Relaxed structures from a DFT study of SiH3Cl adsorbed on bare anatase TiO2(101)

They can include metastable forms and reference structures, such as a clean host or a free molecule. Learned potentials proposed many of the starting structures, and made any amorphous part.

A slab (ClH3O96SiTi48), relaxed in r2SCAN+rVV10 with the first 36 atoms held:
149
Lattice="11.3252 0 0 0 10.2475 0 0 0 30" pbc="T T F"
O 3.773 1.525 5
O 7.548 1.525 5
O 11.323 1.525 5
O 1.885 6.649 5
O 5.661 6.649 5
O 9.436 6.649 5
O 1.886 3.627 5.66
O 5.661 3.627 5.66
O 9.436 3.627 5.66
O 3.773 8.751 5.66
O 7.548 8.751 5.66
O 11.323 8.751 5.66
Ti 3.774 3.12 5.878
Ti 7.549 3.12 5.878
Ti 11.324 3.12 5.878
Ti 1.886 8.243 5.878
Ti 5.661 8.243 5.878
Ti 9.436 8.243 5.878
Ti 3.773 0.345 6.408
Ti 7.548 0.345 6.408
Ti 11.323 0.345 6.408
O 3.773 5.083 6.402
O 7.548 5.083 6.402
O 11.323 5.083 6.402
Ti 1.885 5.469 6.408
Ti 5.66 5.469 6.408
Ti 9.435 5.469 6.408
O 1.886 10.207 6.402
O 5.661 10.207 6.402
O 9.436 10.207 6.402
O 3.773 2.171 7.378
O 7.549 2.171 7.378
O 11.324 2.171 7.378
O 1.886 7.295 7.378
O 5.661 7.295 7.378
O 9.436 7.295 7.378
O 7.548 10.164 8.45
O 1.885 5.038 8.454
O 5.66 5.039 8.451
O 9.436 5.039 8.451
O 3.773 10.165 8.451
O 11.323 10.165 8.451
Ti 3.773 1.67 9.321
Ti 7.548 1.67 9.321
Ti 11.324 1.669 9.321
Ti 1.886 6.787 9.321
Ti 5.661 6.792 9.322
Ti 9.436 6.792 9.322
O 1.886 2.069 9.371
O 5.661 2.07 9.37
O 9.436 2.07 9.37
O 3.773 7.191 9.371
O 7.548 7.192 9.37
O 11.324 7.191 9.371
O 3.773 3.564 9.946
O 7.548 3.564 9.946
O 11.324 3.564 9.947
O 1.886 8.688 9.939
O 5.66 8.688 9.941
O 9.436 8.688 9.941
Ti 1.885 3.948 10
Ti 5.66 3.951 9.991
Ti 9.436 3.951 9.992
Ti 0 9.073 9.989
Ti 3.772 9.073 9.988
Ti 7.549 9.074 9.988
O 0 0.608 10.844
O 3.771 0.609 10.844
O 7.548 0.607 10.842
O 1.885 5.728 10.847
O 5.662 5.732 10.844
O 9.435 5.732 10.845
O 1.886 3.519 11.973
O 5.656 3.526 11.961
O 9.438 3.527 11.961
O -0.001 8.65 11.956
O 3.772 8.651 11.954
O 7.548 8.65 11.957
Ti 3.772 0.189 12.809
Ti 7.548 0.187 12.81
Ti 11.324 0.187 12.81
Ti 1.885 5.299 12.816
Ti 5.661 5.309 12.815
Ti 9.436 5.309 12.815
O 1.886 0.572 12.868
O 5.66 0.576 12.857
O 9.436 0.573 12.859
O 3.772 5.693 12.859
O 7.548 5.694 12.861
O 11.324 5.692 12.862
O 7.549 2.068 13.428
O 11.323 2.063 13.445
O 1.885 7.189 13.431
O 5.661 7.189 13.432
O 9.436 7.189 13.432
O 3.772 2.062 13.456
Ti 1.884 2.462 13.515
Ti 5.661 2.467 13.484
Ti 9.435 2.467 13.485
Ti 0 7.588 13.477
Ti 3.771 7.587 13.474
Ti 7.548 7.592 13.48
O 3.778 9.341 14.343
O 7.545 9.345 14.347
O 11.319 9.341 14.345
O 1.888 4.222 14.361
O 5.659 4.223 14.354
O 9.436 4.222 14.354
O 5.686 1.976 15.428
O 9.424 1.973 15.43
O -0.001 7.092 15.425
O 3.77 7.095 15.422
O 7.548 7.093 15.429
O 1.869 1.969 15.465
Ti 1.887 3.795 16.402
Ti 5.659 3.802 16.396
Ti 9.438 3.801 16.397
O 3.775 4.192 16.394
O 7.548 4.191 16.396
O 11.324 4.191 16.398
Ti 3.768 8.933 16.37
Ti 7.548 8.918 16.392
Ti 11.323 8.928 16.379
O 1.883 9.324 16.371
O 5.663 9.314 16.382
O 9.431 9.311 16.378
Ti 5.671 1.02 16.922
Ti 9.43 1.021 16.928
Ti 7.549 6.145 16.929
Ti 0.002 6.152 16.929
Ti 3.771 6.156 16.927
Ti 1.875 1.018 16.992
O 3.783 0.536 17.112
O 11.307 0.519 17.144
O 7.55 0.51 17.167
O 1.888 5.65 17.156
O 5.66 5.644 17.157
O 9.437 5.644 17.156
O 1.895 2.647 17.827
O 5.657 2.62 17.805
O 9.435 2.622 17.805
O 7.547 7.746 17.805
O 0.001 7.756 17.797
O 3.775 7.762 17.792
Cl 1.961 10.163 19.615
H 4.877 10.205 19.572
H 3.805 2.12 19.963
Si 3.784 0.68 20.264
H 3.838 0.406 21.714

A slab (ClH3O96SiTi48), relaxed in r2SCAN+rVV10 with the first 36 atoms held:
149
Lattice="11.3252 0 0 0 10.2475 0 0 0 30" pbc="T T F"
O 3.773 1.525 5
O 7.548 1.525 5
O 11.323 1.525 5
O 1.885 6.649 5
O 5.661 6.649 5
O 9.436 6.649 5
O 1.886 3.627 5.66
O 5.661 3.627 5.66
O 9.436 3.627 5.66
O 3.773 8.751 5.66
O 7.548 8.751 5.66
O 11.323 8.751 5.66
Ti 3.774 3.12 5.878
Ti 7.549 3.12 5.878
Ti 11.324 3.12 5.878
Ti 1.886 8.243 5.878
Ti 5.661 8.243 5.878
Ti 9.436 8.243 5.878
Ti 3.773 0.345 6.408
Ti 7.548 0.345 6.408
Ti 11.323 0.345 6.408
O 3.773 5.083 6.402
O 7.548 5.083 6.402
O 11.323 5.083 6.402
Ti 1.885 5.469 6.408
Ti 5.66 5.469 6.408
Ti 9.435 5.469 6.408
O 1.886 10.207 6.402
O 5.661 10.207 6.402
O 9.436 10.207 6.402
O 3.773 2.171 7.378
O 7.549 2.171 7.378
O 11.324 2.171 7.378
O 1.886 7.295 7.378
O 5.661 7.295 7.378
O 9.436 7.295 7.378
O 3.773 10.167 8.448
O 7.548 10.168 8.446
O 11.323 10.168 8.45
O 1.885 5.039 8.451
O 5.662 5.036 8.458
O 9.435 5.034 8.463
Ti 3.773 1.675 9.319
Ti 7.549 1.676 9.318
Ti 11.322 1.674 9.319
Ti 1.885 6.795 9.321
Ti 5.661 6.784 9.319
Ti 9.435 6.775 9.319
O 1.885 2.074 9.369
O 5.661 2.073 9.371
O 9.435 2.072 9.373
O 3.773 7.191 9.37
O 7.549 7.188 9.37
O 11.321 7.19 9.372
O 1.885 8.689 9.934
O 5.661 8.689 9.932
O 9.435 8.689 9.931
O 3.773 3.565 9.953
O 7.549 3.562 9.96
O 11.322 3.565 9.954
Ti 5.661 3.948 10.014
Ti 9.436 3.943 10.029
Ti 1.885 3.953 9.992
Ti 3.776 9.073 9.982
Ti 7.55 9.07 9.976
Ti 11.317 9.072 9.984
O 3.775 0.613 10.84
O 7.551 0.611 10.84
O 11.317 0.615 10.843
O 1.885 5.735 10.843
O 5.662 5.733 10.849
O 9.432 5.728 10.854
O 3.773 8.66 11.949
O 7.549 8.656 11.941
O 11.32 8.661 11.947
O 1.881 3.531 11.963
O 5.664 3.527 11.983
O 9.437 3.517 12.001
Ti 3.777 0.206 12.8
Ti 7.549 0.207 12.793
Ti 11.317 0.206 12.8
O 1.884 0.596 12.849
Ti 1.884 5.324 12.812
Ti 5.66 5.303 12.814
Ti 9.433 5.285 12.817
O 5.661 0.59 12.859
O 9.435 0.585 12.876
O 3.773 5.704 12.857
O 7.548 5.695 12.87
O 11.319 5.7 12.86
O 1.884 7.199 13.426
O 5.662 7.199 13.426
O 9.432 7.198 13.421
Ti 7.551 7.597 13.45
O 3.777 2.073 13.459
O 7.55 2.068 13.46
O 11.318 2.066 13.487
Ti 1.885 2.477 13.485
Ti 5.664 2.466 13.545
Ti 3.778 7.598 13.464
Ti 11.312 7.593 13.46
Ti 9.431 2.455 13.595
O 1.881 4.246 14.349
O 3.778 9.359 14.335
O 7.539 9.353 14.326
O 11.323 9.354 14.331
O 5.656 4.243 14.364
O 9.435 4.235 14.379
O 1.911 2.014 15.425
O 3.78 7.126 15.421
O 7.556 7.135 15.427
O 11.305 7.126 15.414
O 5.708 1.996 15.482
O 9.377 1.983 15.54
Ti 7.559 8.91 16.327
Ti 11.314 8.959 16.341
Ti 5.662 3.83 16.394
Ti 9.433 3.814 16.407
Ti 1.882 3.854 16.383
O 0 4.234 16.386
O 3.768 4.242 16.379
O 7.547 4.224 16.42
Ti 3.774 8.945 16.356
O 1.888 9.331 16.372
O 5.696 9.41 16.372
O 9.393 9.424 16.36
Ti 1.89 1.076 16.921
Ti 3.779 6.181 16.927
Ti 7.553 6.171 16.937
Ti 11.31 6.19 16.926
O 3.742 0.55 17.144
O 0.038 0.575 17.082
Ti 5.545 1.058 17.055
O 1.883 5.695 17.146
O 5.663 5.693 17.145
O 9.433 5.694 17.15
Ti 9.546 1.057 17.173
O 7.53 0.517 17.555
O 1.884 2.665 17.794
O 5.601 2.72 17.831
O 3.798 7.801 17.779
O 7.549 7.788 17.779
O 11.301 7.811 17.765
O 9.479 2.739 17.872
H 5.663 0.4 18.892
Si 7.206 0.336 19.241
Cl 9.58 0.117 19.453
H 7.095 9.277 19.902
H 7.255 1.576 20.026

A slab (ClH3O96SiTi48), relaxed in r2SCAN+rVV10 with the first 36 atoms held:
149
Lattice="11.3252 0 0 0 10.2475 0 0 0 30" pbc="T T F"
O 3.773 1.525 5
O 7.548 1.525 5
O 11.323 1.525 5
O 1.885 6.649 5
O 5.661 6.649 5
O 9.436 6.649 5
O 1.886 3.627 5.66
O 5.661 3.627 5.66
O 9.436 3.627 5.66
O 3.773 8.751 5.66
O 7.548 8.751 5.66
O 11.323 8.751 5.66
Ti 3.774 3.12 5.878
Ti 7.549 3.12 5.878
Ti 11.324 3.12 5.878
Ti 1.886 8.243 5.878
Ti 5.661 8.243 5.878
Ti 9.436 8.243 5.878
Ti 3.773 0.345 6.408
Ti 7.548 0.345 6.408
Ti 11.323 0.345 6.408
O 3.773 5.083 6.402
O 7.548 5.083 6.402
O 11.323 5.083 6.402
Ti 1.885 5.469 6.408
Ti 5.66 5.469 6.408
Ti 9.435 5.469 6.408
O 1.886 10.207 6.402
O 5.661 10.207 6.402
O 9.436 10.207 6.402
O 3.773 2.171 7.378
O 7.549 2.171 7.378
O 11.324 2.171 7.378
O 1.886 7.295 7.378
O 5.661 7.295 7.378
O 9.436 7.295 7.378
O 1.886 5.04 8.449
O 5.661 5.041 8.451
O 9.436 5.041 8.451
O 3.774 10.163 8.451
O 7.548 10.161 8.455
O 11.323 10.163 8.451
Ti 3.774 1.669 9.321
Ti 7.549 1.663 9.321
Ti 11.323 1.669 9.321
Ti 1.886 6.794 9.321
Ti 5.661 6.793 9.321
Ti 9.435 6.793 9.322
O 1.886 2.068 9.37
O 5.662 2.068 9.371
O 9.435 2.068 9.371
O 3.773 7.193 9.37
O 7.548 7.193 9.371
O 11.323 7.194 9.37
O 3.774 3.564 9.94
O 7.548 3.564 9.94
O 11.323 3.564 9.941
O 1.886 8.688 9.946
O 5.661 8.687 9.946
O 9.435 8.688 9.946
Ti 1.886 3.95 9.987
Ti 5.662 3.949 9.989
Ti 9.434 3.949 9.989
Ti 3.774 9.074 9.991
Ti 7.548 9.072 10.001
Ti 11.323 9.075 9.991
O -0.001 0.608 10.844
O 3.773 0.608 10.844
O 7.549 0.604 10.848
O 1.886 5.731 10.842
O 5.663 5.732 10.845
O 9.434 5.733 10.845
O 1.886 3.526 11.956
O 5.662 3.526 11.956
O 9.435 3.527 11.957
O 7.548 8.643 11.974
O 3.777 8.65 11.96
O 11.319 8.651 11.96
Ti 3.774 0.185 12.814
Ti 7.549 0.175 12.815
Ti 11.324 0.186 12.813
Ti 1.886 5.309 12.809
Ti 5.662 5.311 12.81
Ti 9.435 5.311 12.811
O 1.886 0.57 12.86
O 5.662 0.568 12.86
O 9.435 0.569 12.861
O 3.774 5.697 12.859
O 7.548 5.696 12.867
O 11.322 5.697 12.858
O 3.774 2.066 13.432
O 7.549 2.064 13.431
O 11.323 2.066 13.432
O 1.886 7.192 13.424
Ti 1.886 2.467 13.48
Ti 5.663 2.463 13.476
Ti 9.434 2.464 13.478
O 5.66 7.186 13.45
O 9.435 7.186 13.451
Ti 3.773 7.59 13.483
Ti 7.548 7.584 13.515
Ti 11.324 7.59 13.482
O 1.885 4.22 14.347
O 5.661 4.216 14.345
O 9.436 4.218 14.347
O 3.775 9.347 14.353
O 7.55 9.345 14.362
O 11.323 9.347 14.352
O 1.886 1.967 15.429
O 5.663 1.968 15.424
O 9.434 1.97 15.425
O 0.02 7.099 15.426
O 3.75 7.099 15.427
O 7.546 7.091 15.466
Ti 1.885 3.793 16.392
Ti 5.658 3.806 16.376
Ti 9.436 3.807 16.381
O 0.002 4.186 16.378
O 3.768 4.184 16.379
O 7.548 4.199 16.386
Ti 3.777 8.924 16.395
Ti 7.55 8.919 16.398
Ti 11.324 8.925 16.393
O 1.887 9.313 16.395
O 5.662 9.314 16.396
O 9.437 9.314 16.394
Ti 1.887 1.02 16.929
Ti 5.664 1.029 16.928
Ti 9.434 1.029 16.927
Ti 0.005 6.144 16.92
Ti 3.764 6.145 16.922
Ti 7.544 6.134 16.991
O 5.642 5.65 17.114
O 9.452 5.652 17.123
O 3.775 0.519 17.155
O 7.55 0.522 17.158
O 11.323 0.518 17.156
O 1.885 5.632 17.165
O 1.885 2.62 17.804
O 5.663 2.633 17.795
O 9.436 2.631 17.796
O 3.778 7.744 17.803
O 11.32 7.744 17.802
O 7.557 7.77 17.829
Cl 7.526 5.161 19.631
H 9.453 7.329 19.886
Si 8.239 6.878 20.588
H 7.165 7.885 20.611
H 8.554 6.42 21.958

A slab (ClH3O96SiTi48), relaxed in r2SCAN+rVV10 with the first 36 atoms held:
149
Lattice="11.3252 0 0 0 10.2475 0 0 0 30" pbc="T T F"
O 3.773 1.525 5
O 7.548 1.525 5
O 11.323 1.525 5
O 1.885 6.649 5
O 5.661 6.649 5
O 9.436 6.649 5
O 1.886 3.627 5.66
O 5.661 3.627 5.66
O 9.436 3.627 5.66
O 3.773 8.751 5.66
O 7.548 8.751 5.66
O 11.323 8.751 5.66
Ti 3.774 3.12 5.878
Ti 7.549 3.12 5.878
Ti 11.324 3.12 5.878
Ti 1.886 8.243 5.878
Ti 5.661 8.243 5.878
Ti 9.436 8.243 5.878
Ti 3.773 0.345 6.408
Ti 7.548 0.345 6.408
Ti 11.323 0.345 6.408
O 3.773 5.083 6.402
O 7.548 5.083 6.402
O 11.323 5.083 6.402
Ti 1.885 5.469 6.408
Ti 5.66 5.469 6.408
Ti 9.435 5.469 6.408
O 1.886 10.207 6.402
O 5.661 10.207 6.402
O 9.436 10.207 6.402
O 3.773 2.171 7.378
O 7.549 2.171 7.378
O 11.324 2.171 7.378
O 1.886 7.295 7.378
O 5.661 7.295 7.378
O 9.436 7.295 7.378
O 3.773 10.164 8.45
O 1.885 5.039 8.451
O 5.661 5.039 8.451
O 9.436 5.038 8.455
O 7.548 10.165 8.451
O 11.323 10.165 8.451
Ti 3.773 1.67 9.321
Ti 7.549 1.669 9.321
Ti 11.323 1.67 9.321
Ti 1.886 6.792 9.322
Ti 5.661 6.792 9.322
Ti 9.436 6.787 9.322
O 1.886 2.07 9.371
O 5.661 2.07 9.37
O 9.436 2.069 9.371
O 3.773 7.192 9.37
O 7.549 7.191 9.371
O 11.323 7.191 9.371
O 3.773 3.564 9.946
O 7.549 3.564 9.947
O 11.323 3.564 9.946
O 1.886 8.688 9.94
O 5.661 8.688 9.941
O 9.436 8.688 9.94
Ti 9.436 3.948 10.001
Ti 1.886 3.951 9.991
Ti 5.661 3.951 9.992
Ti 3.774 9.074 9.988
Ti 7.55 9.073 9.989
Ti 11.322 9.073 9.988
O 3.774 0.607 10.842
O 7.55 0.608 10.844
O 11.321 0.609 10.845
O 1.887 5.732 10.844
O 5.661 5.732 10.845
O 9.436 5.728 10.848
O 1.882 3.526 11.961
O 5.664 3.527 11.962
O 9.437 3.519 11.974
O 3.774 8.65 11.957
O 7.55 8.65 11.956
O 11.322 8.651 11.954
Ti 3.774 0.187 12.81
Ti 7.549 0.187 12.81
Ti 11.322 0.189 12.808
Ti 1.887 5.309 12.815
Ti 5.661 5.309 12.815
Ti 9.436 5.299 12.816
O 1.885 0.576 12.857
O 5.661 0.573 12.859
O 9.436 0.572 12.868
O 3.774 5.694 12.861
O 7.549 5.692 12.862
O 11.323 5.693 12.86
O 3.774 2.068 13.429
O 7.548 2.063 13.446
O 1.886 7.189 13.432
O 5.661 7.189 13.433
O 9.436 7.189 13.431
O 11.323 2.062 13.456
Ti 1.887 2.467 13.484
Ti 5.661 2.467 13.486
Ti 9.435 2.462 13.516
Ti 3.774 7.592 13.48
Ti 7.551 7.588 13.477
Ti 11.321 7.587 13.474
O 0.003 9.341 14.343
O 3.772 9.345 14.347
O 7.544 9.341 14.345
O 1.885 4.223 14.354
O 5.662 4.222 14.354
O 9.438 4.222 14.362
O 1.911 1.976 15.429
O 5.649 1.973 15.431
O 3.774 7.093 15.429
O 7.55 7.093 15.425
O 11.322 7.095 15.423
O 9.421 1.969 15.466
Ti 1.886 3.802 16.396
Ti 5.665 3.801 16.398
Ti 9.439 3.795 16.403
O 0.001 4.193 16.395
O 3.774 4.192 16.396
O 7.55 4.191 16.399
Ti 3.774 8.919 16.392
Ti 7.549 8.928 16.379
Ti 11.319 8.934 16.37
O 1.889 9.315 16.381
O 5.657 9.311 16.378
O 9.435 9.325 16.37
Ti 1.896 1.02 16.922
Ti 5.655 1.022 16.928
Ti 3.775 6.145 16.93
Ti 7.553 6.152 16.929
Ti 11.322 6.156 16.927
Ti 9.426 1.018 16.994
O 0.009 0.536 17.115
O 7.533 0.519 17.144
O 3.776 0.51 17.167
O 1.886 5.644 17.158
O 5.663 5.645 17.156
O 9.439 5.65 17.156
O 1.883 2.62 17.805
O 5.661 2.622 17.805
O 9.448 2.647 17.828
O 3.772 7.747 17.805
O 0.001 7.763 17.792
O 7.552 7.757 17.796
H 1.095 10.153 19.588
Cl 9.505 10.159 19.614
H 0.055 2.091 19.963
Si 0.011 0.652 20.27
H 0.049 0.384 21.721

A slab (ClH3O96SiTi48), relaxed in r2SCAN+rVV10 with the first 36 atoms held:
149
Lattice="11.3252 0 0 0 10.2475 0 0 0 30" pbc="T T F"
O 3.773 1.525 5
O 7.548 1.525 5
O 11.323 1.525 5
O 1.885 6.649 5
O 5.661 6.649 5
O 9.436 6.649 5
O 1.886 3.627 5.66
O 5.661 3.627 5.66
O 9.436 3.627 5.66
O 3.773 8.751 5.66
O 7.548 8.751 5.66
O 11.323 8.751 5.66
Ti 3.774 3.12 5.878
Ti 7.549 3.12 5.878
Ti 11.324 3.12 5.878
Ti 1.886 8.243 5.878
Ti 5.661 8.243 5.878
Ti 9.436 8.243 5.878
Ti 3.773 0.345 6.408
Ti 7.548 0.345 6.408
Ti 11.323 0.345 6.408
O 3.773 5.083 6.402
O 7.548 5.083 6.402
O 11.323 5.083 6.402
Ti 1.885 5.469 6.408
Ti 5.66 5.469 6.408
Ti 9.435 5.469 6.408
O 1.886 10.207 6.402
O 5.661 10.207 6.402
O 9.436 10.207 6.402
O 3.773 2.171 7.378
O 7.549 2.171 7.378
O 11.324 2.171 7.378
O 1.886 7.295 7.378
O 5.661 7.295 7.378
O 9.436 7.295 7.378
O 9.436 5.042 8.448
O 1.885 5.042 8.455
O 5.66 5.043 8.452
O 0.001 10.165 8.45
O 3.775 10.159 8.463
O 7.546 10.164 8.452
Ti 3.771 1.657 9.307
Ti 7.547 1.672 9.32
Ti 11.323 1.673 9.319
Ti 1.885 6.79 9.321
Ti 5.663 6.794 9.32
Ti 9.436 6.796 9.32
O 1.888 2.068 9.374
O 5.656 2.068 9.373
O 9.435 2.071 9.368
O -0.001 7.195 9.37
O 3.774 7.195 9.372
O 7.548 7.197 9.37
O -0.001 3.566 9.941
O 3.772 3.565 9.938
O 7.546 3.566 9.939
O 1.888 8.688 9.948
O 9.436 8.69 9.949
Ti 1.89 3.949 10.001
Ti 5.654 3.949 9.993
Ti 9.435 3.951 9.988
O 5.66 8.688 9.953
Ti 0 9.075 9.992
Ti 3.773 9.055 10.026
Ti 7.549 9.078 9.995
O 3.767 0.605 10.849
O 7.547 0.615 10.841
O 11.321 0.614 10.841
O 1.898 5.74 10.85
O 5.652 5.74 10.847
O 9.435 5.735 10.838
O 1.886 3.538 11.964
O 5.657 3.541 11.955
O 9.435 3.537 11.955
O 3.772 8.642 12.007
O 0.017 8.659 11.956
O 7.539 8.664 11.964
Ti 3.767 0.185 12.768
Ti 7.544 0.204 12.812
Ti 11.319 0.204 12.804
Ti 1.883 5.323 12.815
Ti 5.669 5.328 12.807
Ti 9.437 5.324 12.805
O 1.886 0.579 12.867
O 5.653 0.586 12.85
O 9.431 0.587 12.854
O 0.002 5.714 12.854
O 3.775 5.719 12.897
O 7.547 5.714 12.858
O 3.769 2.08 13.427
O 7.545 2.081 13.429
O 11.322 2.078 13.431
O 9.436 7.209 13.403
Ti 1.89 2.473 13.496
Ti 5.649 2.472 13.476
Ti 9.432 2.482 13.484
O 1.889 7.193 13.495
O 5.665 7.195 13.479
Ti 7.552 7.61 13.492
Ti 11.321 7.606 13.484
Ti 3.777 7.558 13.606
O 1.885 4.235 14.345
O 5.661 4.235 14.338
O 9.436 4.241 14.34
O 11.301 9.367 14.338
O 3.78 9.391 14.368
O 7.532 9.374 14.352
O 1.881 2.005 15.443
O 5.659 2.001 15.418
O 9.435 1.995 15.433
O 7.614 7.139 15.43
O 11.263 7.131 15.422
O 3.807 7.188 15.577
Ti 3.765 8.996 16.252
O 1.873 9.396 16.307
Ti 1.854 3.842 16.376
Ti 9.44 3.819 16.395
Ti 5.692 3.858 16.355
O 7.562 4.216 16.363
O 11.312 4.217 16.361
O 3.769 4.295 16.388
Ti 0.001 8.978 16.37
Ti 7.543 8.964 16.398
O 5.646 9.34 16.419
O 9.431 9.355 16.39
Ti 5.653 1.08 16.935
Ti 9.432 1.051 16.938
Ti 7.572 6.189 16.929
Ti 11.306 6.194 16.927
Ti 1.887 1.068 16.967
O 3.776 0.577 17.129
O 1.842 5.694 17.096
O 5.705 5.713 17.051
O 7.541 0.557 17.154
O 11.317 0.556 17.164
O 9.442 5.658 17.184
Ti 3.769 6.038 17.196
O 1.878 2.692 17.8
O 5.665 2.691 17.775
O 9.435 2.658 17.806
O 0.041 7.805 17.787
O 7.545 7.787 17.804
O 3.533 7.957 17.927
H 2.179 9.793 19.056
Cl 3.877 5.409 19.383
Si 2.911 8.521 19.364
H 1.952 7.586 19.971
H 4.031 8.854 20.27
